Relaxed surfaces of Ca9As2Se6 (P-31m)

Miller indices refer to the conventional cell with roughly a = 7.3 Å, c = 10.3 Å. A slab's termination, or an adsorbate's site, needn't be the most stable one. Unless it was free, the lattice is the bulk crystal's, which may come from another functional.

A (2-1-12) slab (8 As, 36 Ca and 24 Se atoms), relaxed in r2SCAN:
68
Lattice="12.6497 0 0 0 12.73 0 0 0 24.4752" pbc="T T F"
Ca 0 4.503 7.385
Se 6.325 2.248 7.535
As 2.193 6.47 7.644
As 10.457 6.47 7.644
Se 6.325 10.601 7.681
Se 2.011 2.169 7.774
Se 10.638 2.169 7.774
Ca 0 8.475 7.835
Se 2.062 10.808 7.754
Se 10.587 10.808 7.754
Ca 0 0.119 7.864
Ca 4.214 0.1 7.859
Ca 8.436 0.1 7.859
Ca 3.945 4.185 7.93
Ca 8.705 4.185 7.93
Ca 3.951 8.767 7.859
Ca 8.699 8.767 7.859
Ca 6.325 2.34 10.437
Ca 2.309 6.581 10.61
Ca 10.341 6.581 10.61
Se 0 0.126 10.708
Ca 2.085 10.718 10.731
Ca 6.325 10.717 10.723
Ca 10.564 10.718 10.731
Se 4.299 0.07 10.781
Se 8.351 0.07 10.781
Ca 2.314 2.116 10.802
Ca 10.336 2.116 10.802
As 4.219 4.346 10.771
As 8.43 4.346 10.771
Se 0 8.556 10.772
Se 4.282 8.641 10.751
Se 8.367 8.641 10.751
Ca 6.325 6.354 10.953
Ca 0 0.251 13.522
As 2.106 2.26 13.704
As 10.544 2.26 13.704
Ca 4.011 4.489 13.673
Ca 8.639 4.489 13.673
Se 2.026 6.535 13.694
Se 10.624 6.535 13.694
Ca 4.239 8.617 13.744
Ca 8.41 8.617 13.744
Se 2.042 10.695 13.724
Se 10.607 10.695 13.724
Se 6.325 10.779 13.703
Se 6.325 6.479 13.767
Ca 0 8.618 13.752
Ca 4.016 0.025 13.865
Ca 8.634 0.025 13.865
Ca 0 4.265 14.039
Ca 2.38 2.42 16.545
Ca 10.269 2.42 16.545
Ca 2.111 6.505 16.616
Ca 6.325 6.486 16.611
Ca 10.539 6.505 16.616
Ca 2.374 10.568 16.616
Ca 10.276 10.568 16.616
Ca 6.325 10.86 16.641
Se 4.313 4.436 16.702
Se 8.336 4.436 16.702
Se 4.262 8.528 16.722
Se 8.387 8.528 16.722
As 4.132 0.135 16.832
As 8.518 0.135 16.832
Se 0 8.734 16.795
Se 0 4.357 16.941
Ca 6.325 2.103 17.09

A (2-1-11) slab (6 As, 27 Ca and 18 Se atoms), relaxed in r2SCAN with the first 20 atoms held:
51
Lattice="12.6497 0 0 6.3248 11.0476 0 0 0 24.9958" pbc="T T F"
Ca 8.655 10.769 10.593
Ca 16.644 10.769 10.593
Ca 12.65 10.642 10.956
As 10.541 8.634 11.271
As 14.758 8.634 11.271
Ca 12.65 6.625 11.585
Ca 3.994 6.498 11.948
Ca 8.655 6.498 11.948
Se 6.325 4.551 12.335
Se 10.611 4.511 12.449
Se 14.688 4.511 12.449
Ca 4.217 2.506 12.994
Ca 8.433 2.506 12.994
Ca 12.65 2.506 12.994
Se 2.039 0.502 13.539
Se 10.611 0.502 13.539
Se 6.325 0.462 13.653
Ca 10.319 9.562 14.039
Ca 14.98 9.562 14.039
Ca 6.325 9.435 14.403
Ca 12.65 0.21 7.563
As 8.458 9.613 7.95
As 16.842 9.613 7.95
Ca 6.325 7.674 8.161
Ca 10.28 7.633 8.588
Ca 15.019 7.633 8.588
Se 12.65 5.684 8.82
Se 4.279 5.608 9.081
Se 8.37 5.608 9.081
Ca 2.16 3.725 9.628
Ca 6.325 3.67 9.627
Ca 10.49 3.725 9.628
Se 12.65 1.732 10.097
Se 4.271 1.755 10.226
Se 8.379 1.755 10.226
As 8.471 7.365 14.887
As 16.829 7.365 14.887
Ca 6.325 5.305 15.1
Ca 10.323 5.142 15.2
Ca 14.977 5.142 15.2
Se 4.275 3.298 15.938
Se 8.375 3.298 15.938
Se 12.65 3.502 15.945
Ca 2.138 1.371 16.302
Ca 10.511 1.371 16.302
Ca 6.325 1.209 16.365
Se 10.495 10.485 16.996
Se 14.804 10.485 16.996
Se 6.325 10.46 17.221
Ca 8.541 8.699 17.322
Ca 16.758 8.699 17.322
